Relaxed structures from a DFT study of interstitial He at the 1/2⟨111⟩ screw dislocation in Mo (Im-3m)

They can include metastable forms and reference structures, such as a clean host or a free molecule. Learned potentials proposed many of the starting structures, and made any amorphous part.

The defect in the dipole's cell (HeMo693), relaxed in PBEsol with the first 504 atoms held:
694
Lattice="26.8772 -24.396 1.3538 26.8772 24.396 -1.3538 0 0 8.1315" pbc="T T T"
Mo 27.551 21.079 -1.038
Mo 37.763 12.198 -0.619
Mo 14.741 12.197 -0.55
Mo 18.612 9.994 -0.378
Mo 33.944 9.976 -0.445
Mo 18.611 14.401 -0.379
Mo 33.944 14.419 -0.445
Mo 18.619 5.584 -0.28
Mo 22.465 7.778 -0.258
Mo 30.125 7.75 -0.296
Mo 26.304 9.98 -0.275
Mo 22.466 12.197 -0.3
Mo 30.128 12.197 -0.337
Mo 26.304 14.414 -0.275
Mo 22.464 16.616 -0.258
Mo 30.125 16.645 -0.294
Mo 26.291 5.543 -0.197
Mo 26.291 18.851 -0.195
Mo 30.104 21.093 -0.162
Mo 18.591 1.157 -0.052
Mo 9.552 3.385 -0.087
Mo 22.445 3.35 -0.132
Mo 26.25 1.105 -0.048
Mo 26.25 23.29 -0.046
Mo 9.573 7.785 0.066
Mo 18.54 -3.298 0.217
Mo 14.756 -1.093 0.219
Mo 13.46 5.582 0.335
Mo 13.452 9.99 0.295
Mo 36.489 9.981 0.348
Mo 36.489 14.414 0.348
Mo 4.481 -1.073 0.375
Mo 50.574 -1.123 0.409
Mo 14.707 -5.544 0.492
Mo 8.275 1.167 0.533
Mo 17.328 7.789 0.514
Mo 32.672 7.75 0.537
Mo 17.321 12.197 0.467
Mo 32.672 12.197 0.495
Mo 32.671 16.646 0.538
Mo 4.43 3.369 0.609
Mo 21.183 9.991 0.593
Mo 28.854 9.975 0.601
Mo 25.027 12.197 0.622
Mo 21.183 14.403 0.593
Mo 28.854 14.42 0.602
Mo 10.887 -7.77 0.749
Mo 13.476 1.164 0.683
Mo 17.332 3.379 0.684
Mo 28.844 5.531 0.683
Mo 21.181 5.573 0.682
Mo 25.023 7.767 0.661
Mo 25.022 16.627 0.661
Mo 28.843 18.864 0.685
Mo 10.882 -3.336 0.824
Mo 28.804 1.088 0.845
Mo 24.998 3.333 0.777
Mo 8.274 5.585 0.841
Mo 24.997 21.062 0.779
Mo 24.946 -1.106 0.948
Mo 21.143 1.14 0.86
Mo 7.066 -5.528 0.996
Mo 28.752 -3.35 1.032
Mo 17.288 -1.068 1.019
Mo 24.905 -18.852 1.096
Mo 24.905 -5.544 1.097
Mo 21.092 -3.304 1.065
Mo 12.16 3.405 1.129
Mo 12.16 7.783 1.13
Mo 32.578 -18.811 1.182
Mo 21.071 -16.646 1.194
Mo 28.732 -16.617 1.158
Mo 24.893 -14.415 1.175
Mo 21.069 -12.198 1.237
Mo 28.731 -12.198 1.2
Mo 24.893 -9.98 1.175
Mo 21.071 -7.75 1.196
Mo 28.732 -7.779 1.159
Mo 7.031 -1.067 1.238
Mo 17.253 -14.42 1.345
Mo 32.585 -14.402 1.279
Mo 17.252 -9.977 1.346
Mo 32.585 -9.994 1.279
Mo 17.254 -5.528 1.26
Mo 16.033 9.992 1.327
Mo 35.216 12.198 1.302
Mo 35.217 16.638 1.335
Mo 36.455 -12.198 1.45
Mo 13.438 -3.337 1.432
Mo 3.176 1.141 1.397
Mo 16.046 5.584 1.418
Mo 31.4 9.973 1.448
Mo 31.4 14.422 1.449
Mo 13.434 -12.198 1.52
Mo 13.433 -7.771 1.506
Mo 19.9 7.787 1.502
Mo 23.747 9.985 1.53
Mo 19.897 12.197 1.456
Mo 27.58 12.197 1.513
Mo 23.747 14.409 1.53
Mo 31.394 18.871 1.538
Mo 10.846 1.166 1.581
Mo 6.988 3.379 1.576
Mo 19.891 3.368 1.649
Mo 23.737 5.558 1.61
Mo 27.576 7.757 1.552
Mo 27.576 16.637 1.553
Mo 23.736 18.836 1.611
Mo 16.045 1.166 1.726
Mo 27.551 3.316 1.671
Mo 27.551 21.079 1.672
Mo 27.5 -23.273 1.845
Mo 9.613 -5.544 1.763
Mo 27.5 -1.123 1.845
Mo 23.697 1.122 1.766
Mo 23.645 -21.079 1.938
Mo 23.645 -3.317 1.94
Mo 19.838 -1.074 1.882
Mo 10.861 5.582 1.923
Mo 41.585 9.981 1.909
Mo 27.46 -18.837 2
Mo 27.46 -5.559 2.001
Mo 5.78 -3.297 2.04
Mo 9.564 -1.092 2.039
Mo 23.621 -16.638 2.058
Mo 31.297 -16.608 2.109
Mo 27.449 -14.409 2.081
Mo 23.616 -12.198 2.098
Mo 27.449 -9.986 2.081
Mo 23.62 -7.758 2.059
Mo 31.297 -7.788 2.109
Mo 19.802 -5.525 2.075
Mo 15.989 -3.308 2.129
Mo 37.763 12.198 2.091
Mo 19.796 -14.423 2.162
Mo 31.3 -12.198 2.155
Mo 19.796 -9.974 2.163
Mo 1.927 -1.089 2.201
Mo 14.747 7.785 2.193
Mo 14.741 12.197 2.161
Mo 35.164 -14.403 2.285
Mo 15.981 -12.198 2.309
Mo 15.98 -7.759 2.277
Mo 51.823 1.105 2.303
Mo 5.729 1.157 2.31
Mo 14.768 3.384 2.347
Mo 18.612 9.994 2.332
Mo 33.944 9.976 2.265
Mo 18.611 14.401 2.332
Mo 33.944 14.419 2.266
Mo 18.619 5.584 2.431
Mo 30.125 7.75 2.415
Mo 26.304 9.98 2.436
Mo 22.466 12.197 2.411
Mo 30.128 12.197 2.373
Mo 26.304 14.414 2.436
Mo 30.125 16.645 2.417
Mo 39.037 -12.198 2.483
Mo 12.16 -9.986 2.483
Mo 12.16 -5.555 2.483
Mo 12.159 -1.109 2.486
Mo 26.291 5.543 2.514
Mo 22.465 7.778 2.452
Mo 22.464 16.616 2.452
Mo 26.291 18.851 2.515
Mo 30.104 21.093 2.549
Mo 9.552 3.385 2.624
Mo 22.445 3.35 2.579
Mo 26.25 1.105 2.663
Mo 18.591 1.157 2.659
Mo 26.25 23.29 2.665
Mo 26.199 -21.062 2.832
Mo 8.331 -3.307 2.838
Mo 26.198 -3.333 2.834
Mo 22.392 -1.089 2.766
Mo 9.573 7.785 2.777
Mo 22.353 -18.865 2.926
Mo 30.016 -18.822 2.929
Mo 26.174 -16.628 2.949
Mo 26.174 -7.768 2.95
Mo 22.352 -5.531 2.928
Mo 18.54 -3.298 2.928
Mo 14.756 -1.093 2.93
Mo 22.342 -14.42 3.009
Mo 30.013 -14.404 3.018
Mo 26.17 -12.198 2.989
Mo 22.342 -9.975 3.01
Mo 30.013 -9.992 3.018
Mo 13.46 5.582 3.046
Mo 13.452 9.99 3.005
Mo 33.869 -16.606 3.099
Mo 18.525 -12.198 3.116
Mo 33.875 -12.198 3.144
Mo 18.525 -7.75 3.074
Mo 4.481 -1.073 3.086
Mo 50.574 -1.123 3.12
Mo 36.489 9.981 3.058
Mo 36.489 14.414 3.059
Mo 14.707 -5.544 3.203
Mo 8.275 1.167 3.243
Mo 17.328 7.789 3.224
Mo 32.672 7.75 3.247
Mo 17.321 12.197 3.178
Mo 32.672 12.197 3.205
Mo 32.671 16.646 3.249
Mo 37.745 -14.406 3.317
Mo 14.708 -9.982 3.263
Mo 4.43 3.369 3.32
Mo 21.183 9.991 3.303
Mo 28.854 9.975 3.312
Mo 25.027 12.197 3.332
Mo 21.183 14.403 3.303
Mo 28.854 14.42 3.313
Mo 13.476 1.164 3.394
Mo 17.332 3.379 3.394
Mo 28.844 5.531 3.393
Mo 21.181 5.573 3.393
Mo 25.023 7.767 3.371
Mo 25.022 16.627 3.372
Mo 28.844 18.864 3.396
Mo 10.887 -7.77 3.459
Mo 10.882 -3.336 3.535
Mo 24.998 3.333 3.488
Mo 24.997 21.062 3.489
Mo 21.143 1.14 3.571
Mo 28.804 1.088 3.556
Mo 8.274 5.585 3.552
Mo 28.753 -21.045 3.743
Mo 7.066 -5.528 3.707
Mo 28.752 -3.35 3.743
Mo 17.288 -1.068 3.73
Mo 24.946 -1.106 3.658
Mo 24.905 -18.852 3.806
Mo 24.905 -5.544 3.808
Mo 21.092 -3.304 3.775
Mo 12.16 3.405 3.839
Mo 12.16 7.783 3.84
Mo 32.578 -18.811 3.893
Mo 21.071 -16.646 3.905
Mo 28.732 -16.617 3.869
Mo 24.893 -14.415 3.885
Mo 21.069 -12.198 3.948
Mo 28.731 -12.198 3.911
Mo 24.893 -9.98 3.886
Mo 21.071 -7.75 3.906
Mo 28.732 -7.779 3.869
Mo 7.031 -1.067 3.949
Mo 32.585 -14.402 3.989
Mo 32.585 -9.994 3.989
Mo 17.254 -5.528 3.97
Mo 16.033 9.992 4.037
Mo 35.216 12.198 4.013
Mo 35.217 16.638 4.045
Mo 17.253 -14.42 4.055
Mo 17.253 -9.977 4.056
Mo 13.438 -3.337 4.143
Mo 3.176 1.141 4.108
Mo 16.046 5.584 4.129
Mo 13.434 -12.198 4.23
Mo 36.455 -12.198 4.161
Mo 13.433 -7.771 4.217
Mo 19.9 7.787 4.213
Mo 23.747 9.985 4.24
Mo 31.4 9.973 4.158
Mo 19.897 12.197 4.166
Mo 27.58 12.197 4.223
Mo 23.747 14.409 4.24
Mo 31.4 14.422 4.159
Mo 31.394 18.871 4.248
Mo 10.846 1.166 4.292
Mo 6.988 3.379 4.286
Mo 23.737 5.558 4.321
Mo 27.576 7.757 4.262
Mo 27.576 16.637 4.264
Mo 23.736 18.836 4.321
Mo 16.045 1.166 4.437
Mo 27.551 3.316 4.381
Mo 19.891 3.368 4.359
Mo 27.551 21.079 4.383
Mo 9.613 -5.544 4.473
Mo 23.697 1.122 4.476
Mo 27.5 -23.273 4.556
Mo 23.645 -21.079 4.649
Mo 19.838 -1.074 4.593
Mo 27.5 -1.123 4.556
Mo 10.861 5.582 4.634
Mo 41.585 9.981 4.619
Mo 27.46 -18.837 4.71
Mo 27.46 -5.559 4.711
Mo 23.645 -3.317 4.651
Mo 9.564 -1.092 4.749
Mo 23.621 -16.638 4.768
Mo 31.297 -16.608 4.82
Mo 27.449 -14.409 4.792
Mo 23.616 -12.198 4.809
Mo 27.449 -9.986 4.792
Mo 23.62 -7.758 4.77
Mo 31.297 -7.788 4.819
Mo 19.802 -5.525 4.785
Mo 5.78 -3.298 4.751
Mo 15.989 -3.308 4.839
Mo 37.763 12.198 4.802
Mo 19.796 -14.423 4.873
Mo 31.3 -12.198 4.865
Mo 19.796 -9.974 4.874
Mo 1.927 -1.089 4.911
Mo 14.747 7.785 4.903
Mo 14.741 12.197 4.871
Mo 35.164 -14.403 4.996
Mo 15.981 -12.198 5.019
Mo 15.98 -7.759 4.987
Mo 51.823 1.105 5.013
Mo 5.729 1.157 5.021
Mo 18.612 9.994 5.043
Mo 33.944 9.976 4.976
Mo 18.611 14.401 5.042
Mo 33.944 14.419 4.976
Mo 14.768 3.384 5.058
Mo 18.619 5.584 5.141
Mo 30.125 7.75 5.125
Mo 26.304 9.98 5.146
Mo 22.466 12.197 5.121
Mo 30.128 12.197 5.084
Mo 26.304 14.414 5.146
Mo 30.125 16.645 5.127
Mo 39.037 -12.198 5.193
Mo 12.16 -9.986 5.193
Mo 12.16 -5.555 5.193
Mo 12.159 -1.109 5.196
Mo 26.291 5.543 5.224
Mo 22.465 7.778 5.163
Mo 22.464 16.616 5.163
Mo 26.291 18.851 5.226
Mo 9.552 3.385 5.334
Mo 22.445 3.35 5.289
Mo 30.104 21.093 5.259
Mo 26.25 1.105 5.373
Mo 18.591 1.157 5.369
Mo 26.25 23.29 5.375
Mo 26.199 -21.062 5.543
Mo 8.331 -3.307 5.549
Mo 26.198 -3.333 5.544
Mo 22.392 -1.089 5.476
Mo 9.573 7.785 5.487
Mo 22.353 -18.865 5.636
Mo 30.016 -18.822 5.64
Mo 22.352 -5.531 5.639
Mo 18.54 -3.298 5.638
Mo 14.756 -1.093 5.64
Mo 26.174 -16.628 5.66
Mo 22.342 -14.42 5.719
Mo 30.013 -14.404 5.729
Mo 26.17 -12.198 5.7
Mo 22.342 -9.975 5.72
Mo 30.013 -9.992 5.729
Mo 26.174 -7.768 5.661
Mo 13.452 9.99 5.716
Mo 33.869 -16.606 5.809
Mo 18.525 -12.198 5.827
Mo 18.525 -7.75 5.785
Mo 4.481 -1.073 5.796
Mo 50.574 -1.123 5.83
Mo 13.46 5.582 5.756
Mo 36.489 9.981 5.769
Mo 36.489 14.414 5.769
Mo 33.875 -12.198 5.854
Mo 14.707 -5.544 5.913
Mo 17.328 7.789 5.935
Mo 17.321 12.197 5.888
Mo 32.672 12.197 5.916
Mo 37.745 -14.406 6.027
Mo 14.708 -9.982 5.973
Mo 8.275 1.167 5.954
Mo 4.43 3.369 6.03
Mo 32.672 7.75 5.958
Mo 21.183 9.991 6.014
Mo 28.854 9.975 6.022
Mo 25.027 12.197 6.043
Mo 21.183 14.403 6.014
Mo 28.854 14.42 6.024
Mo 32.671 16.646 5.96
Mo 13.476 1.164 6.105
Mo 17.332 3.379 6.105
Mo 28.844 5.531 6.104
Mo 21.181 5.573 6.103
Mo 25.023 7.767 6.082
Mo 25.022 16.627 6.083
Mo 28.844 18.864 6.107
Mo 10.887 -7.77 6.17
Mo 10.882 -3.336 6.245
Mo 24.998 3.333 6.198
Mo 24.997 21.062 6.2
Mo 21.143 1.14 6.281
Mo 28.804 1.088 6.266
Mo 8.274 5.585 6.262
Mo 7.066 -5.528 6.417
Mo 17.288 -1.068 6.44
Mo 24.946 -1.106 6.369
Mo 28.753 -21.045 6.454
Mo 24.905 -18.852 6.517
Mo 24.905 -5.544 6.518
Mo 28.752 -3.35 6.453
Mo 21.092 -3.304 6.486
Mo 32.578 -18.811 6.603
Mo 21.071 -16.646 6.615
Mo 28.732 -16.617 6.579
Mo 24.893 -14.415 6.596
Mo 28.731 -12.198 6.621
Mo 24.893 -9.98 6.596
Mo 21.071 -7.75 6.617
Mo 28.732 -7.779 6.58
Mo 12.16 3.405 6.55
Mo 12.16 7.783 6.551
Mo 32.585 -14.402 6.7
Mo 21.069 -12.198 6.658
Mo 32.585 -9.994 6.7
Mo 17.254 -5.528 6.681
Mo 7.031 -1.067 6.659
Mo 16.033 9.992 6.748
Mo 35.216 12.198 6.724
Mo 17.253 -14.42 6.766
Mo 17.253 -9.977 6.767
Mo 3.176 1.141 6.819
Mo 16.046 5.584 6.839
Mo 35.217 16.638 6.756
Mo 13.434 -12.198 6.941
Mo 36.455 -12.198 6.871
Mo 13.433 -7.771 6.927
Mo 13.438 -3.337 6.854
Mo 19.9 7.787 6.924
Mo 31.4 9.973 6.869
Mo 19.897 12.197 6.877
Mo 27.58 12.197 6.934
Mo 31.4 14.422 6.87
Mo 10.846 1.166 7.003
Mo 6.988 3.379 6.997
Mo 23.737 5.558 7.032
Mo 27.576 7.757 6.973
Mo 23.747 9.985 6.951
Mo 23.747 14.409 6.951
Mo 27.576 16.637 6.974
Mo 23.736 18.836 7.032
Mo 31.394 18.871 6.959
Mo 16.045 1.166 7.148
Mo 27.551 3.316 7.092
Mo 19.891 3.368 7.07
Mo 9.613 -5.544 7.184
Mo 23.697 1.122 7.187
Mo 27.5 -23.273 7.266
Mo 19.838 -1.074 7.304
Mo 27.5 -1.123 7.266
Mo 10.861 5.582 7.345
Mo 41.585 9.981 7.329
Mo 23.645 -21.079 7.359
Mo 27.46 -18.837 7.421
Mo 27.46 -5.559 7.421
Mo 23.645 -3.317 7.361
Mo 23.621 -16.638 7.479
Mo 31.297 -16.608 7.53
Mo 27.449 -14.409 7.502
Mo 23.616 -12.198 7.519
Mo 27.449 -9.986 7.502
Mo 23.62 -7.758 7.48
Mo 31.297 -7.788 7.529
Mo 19.802 -5.525 7.496
Mo 5.78 -3.297 7.462
Mo 15.989 -3.308 7.55
Mo 9.564 -1.092 7.46
Mo 19.796 -14.423 7.583
Mo 31.3 -12.198 7.575
Mo 19.796 -9.974 7.584
Mo 1.927 -1.089 7.622
Mo 14.747 7.785 7.614
Mo 35.164 -14.403 7.705
Mo 15.981 -12.198 7.729
Mo 15.98 -7.759 7.698
Mo 51.823 1.105 7.724
Mo 5.729 1.157 7.732
Mo 14.768 3.384 7.769
Mo 39.037 -12.198 7.903
Mo 12.16 -9.986 7.904
Mo 12.16 -5.555 7.904
Mo 12.159 -1.109 7.907
Mo 22.392 -1.089 8.187
Mo 26.199 -21.062 8.253
Mo 22.353 -18.865 8.346
Mo 22.352 -5.531 8.349
Mo 8.33 -3.307 8.26
Mo 26.198 -3.333 8.254
Mo 30.016 -18.822 8.35
Mo 26.174 -16.628 8.37
Mo 22.342 -14.42 8.429
Mo 30.013 -14.404 8.439
Mo 26.17 -12.198 8.41
Mo 22.342 -9.975 8.43
Mo 30.013 -9.992 8.439
Mo 26.174 -7.768 8.371
Mo 33.869 -16.606 8.519
Mo 18.525 -12.198 8.537
Mo 18.525 -7.75 8.495
Mo 33.875 -12.198 8.564
Mo 37.745 -14.406 8.737
Mo 14.708 -9.982 8.684
Mo 28.753 -21.045 9.164
Mo 30.103 3.304 -0.165
Mo 44.131 5.53 -0.083
Mo 37.587 -1.144 0.065
Mo 40.311 3.342 0.113
Mo 33.858 -3.382 0.2
Mo 40.31 7.774 0.161
Mo 46.771 -3.371 0.294
Mo 42.905 -1.156 0.387
Mo 36.489 5.546 0.421
Mo 37.723 -5.6 0.54
Mo 46.715 1.075 0.535
Mo 37.743 -9.994 0.598
He 39.647 -0.782 0.683
Mo 36.424 1.102 0.68
Mo 32.65 3.301 0.683
Mo 46.682 5.527 0.726
Mo 21.183 18.819 0.681
Mo 41.622 -7.787 0.824
Mo 42.875 3.327 0.796
Mo 32.603 -1.157 0.94
Mo 42.858 7.762 0.93
Mo 41.625 -3.378 0.966
Mo 45.499 -5.587 1.068
Mo 39.035 5.562 1.146
Mo 39.037 9.987 1.131
Mo 32.574 -5.587 1.171
Mo 36.421 -3.385 1.228
Mo 49.322 -3.352 1.222
Mo 45.474 -1.156 1.309
Mo 38.949 1.212 1.294
Mo 35.215 7.76 1.337
Mo 16.033 14.402 1.323
Mo 36.447 -7.788 1.405
Mo 49.271 1.089 1.413
Mo 35.203 3.311 1.488
Mo 31.393 5.525 1.537
Mo 19.9 16.606 1.501
Mo 40.328 -9.991 1.642
Mo 41.661 1.171 1.638
Mo 45.424 3.306 1.585
Mo 40.329 -5.583 1.662
Mo 31.356 1.075 1.726
Mo 44.205 -7.792 1.86
Mo 35.138 -1.17 1.879
Mo 41.586 5.554 1.868
Mo 31.304 -3.369 1.955
Mo 44.212 -3.375 2.034
Mo 37.764 7.772 2.113
Mo 35.144 -5.587 2.172
Mo 48.026 -1.142 2.216
Mo 37.763 3.334 2.199
Mo 35.161 -9.996 2.279
Mo 40.551 -1.064 2.263
Mo 39.045 -3.376 2.421
Mo 44.181 1.082 2.397
Mo 47.972 3.305 2.424
Mo 33.939 5.528 2.355
Mo 39.034 -7.787 2.464
Mo 30.103 3.304 2.546
Mo 33.905 1.07 2.587
Mo 44.134 5.537 2.631
Mo 30.054 -1.14 2.748
Mo 42.923 -5.587 2.751
Mo 37.736 -1.151 2.833
Mo 40.329 3.372 2.841
Mo 30.015 -5.575 2.925
Mo 33.859 -3.382 2.911
Mo 40.31 7.771 2.873
Mo 46.772 -3.37 3.002
Mo 18.527 -16.644 3.077
Mo 33.865 -7.794 3.088
Mo 42.968 -1.152 3.11
Mo 36.484 5.551 3.133
Mo 37.732 -5.581 3.239
Mo 46.722 1.077 3.247
Mo 37.743 -9.993 3.308
Mo 36.442 1.08 3.394
Mo 32.655 3.298 3.395
Mo 46.681 5.526 3.437
Mo 21.182 18.82 3.392
Mo 41.622 -7.788 3.53
Mo 42.873 3.325 3.517
Mo 42.859 7.762 3.641
Mo 41.665 -3.409 3.691
Mo 32.6 -1.156 3.654
Mo 45.5 -5.587 3.777
Mo 39.037 9.988 3.841
Mo 32.575 -5.586 3.882
Mo 36.432 -3.384 3.929
Mo 49.323 -3.352 3.933
Mo 39.033 5.555 3.859
Mo 45.489 -1.156 4.024
Mo 39.013 1.134 3.955
Mo 35.217 7.757 4.047
Mo 16.033 14.402 4.033
Mo 36.445 -7.79 4.112
Mo 49.27 1.089 4.124
Mo 35.208 3.309 4.196
Mo 31.393 5.525 4.247
Mo 19.901 16.606 4.211
Mo 41.641 1.108 4.335
Mo 45.42 3.303 4.298
Mo 40.328 -9.992 4.352
Mo 40.332 -5.59 4.367
Mo 31.355 1.076 4.435
Mo 44.205 -7.79 4.571
Mo 35.15 -1.164 4.569
Mo 41.587 5.555 4.585
Mo 31.303 -3.371 4.664
Mo 44.225 -3.389 4.746
Mo 40.366 -1.171 4.744
Mo 37.765 7.774 4.824
Mo 35.143 -5.593 4.877
Mo 48.02 -1.143 4.929
Mo 37.755 3.336 4.918
Mo 35.161 -9.996 4.988
Mo 39.026 -3.418 5.134
Mo 44.171 1.074 5.112
Mo 47.971 3.304 5.135
Mo 33.939 5.529 5.067
Mo 39.033 -7.789 5.174
Mo 33.907 1.065 5.299
Mo 30.103 3.304 5.256
Mo 44.133 5.533 5.341
Mo 42.931 -5.604 5.465
Mo 37.688 -1.162 5.537
Mo 30.054 -1.141 5.46
Mo 40.316 3.333 5.544
Mo 30.015 -5.575 5.636
Mo 33.862 -3.377 5.619
Mo 40.31 7.773 5.582
Mo 46.771 -3.373 5.717
Mo 18.527 -16.643 5.789
Mo 33.866 -7.794 5.799
Mo 42.954 -1.172 5.793
Mo 36.487 5.548 5.839
Mo 37.724 -5.597 5.95
Mo 37.744 -9.993 6.018
Mo 46.717 1.076 5.96
Mo 36.452 1.096 6.098
Mo 32.655 3.298 6.104
Mo 46.681 5.527 6.148
Mo 21.183 18.819 6.103
Mo 41.624 -7.794 6.243
Mo 42.863 3.311 6.228
Mo 41.653 -3.432 6.375
Mo 32.596 -1.155 6.36
Mo 42.858 7.763 6.352
Mo 45.499 -5.59 6.492
Mo 32.576 -5.585 6.591
Mo 36.403 -3.414 6.632
Mo 49.322 -3.352 6.643
Mo 39.037 5.56 6.568
Mo 39.037 9.988 6.553
Mo 45.47 -1.157 6.739
Mo 39.026 1.088 6.66
Mo 16.033 14.401 6.744
Mo 36.443 -7.793 6.822
Mo 49.27 1.088 6.833
Mo 35.217 7.757 6.759
Mo 35.203 3.309 6.908
Mo 19.901 16.607 6.922
Mo 41.611 1.067 7.048
Mo 45.419 3.301 7.007
Mo 31.393 5.525 6.958
Mo 40.329 -9.994 7.063
Mo 40.33 -5.604 7.081
Mo 31.355 1.076 7.146
Mo 40.364 -1.386 7.226
Mo 44.207 -7.795 7.284
Mo 35.155 -1.17 7.289
Mo 41.581 5.549 7.289
Mo 31.304 -3.37 7.376
Mo 44.207 -3.384 7.457
Mo 37.763 7.772 7.533
Mo 35.142 -5.593 7.594
Mo 48.023 -1.141 7.639
Mo 37.755 3.35 7.608
Mo 35.162 -9.996 7.7
Mo 38.98 -3.472 7.83
Mo 44.162 1.073 7.816
Mo 47.97 3.304 7.845
Mo 33.941 5.528 7.776
Mo 39.032 -7.794 7.887
Mo 33.903 1.069 8.007
Mo 42.924 -5.591 8.181
Mo 30.051 -1.14 8.169
Mo 30.015 -5.574 8.346
Mo 18.526 -16.644 8.498
Mo 33.866 -7.793 8.51
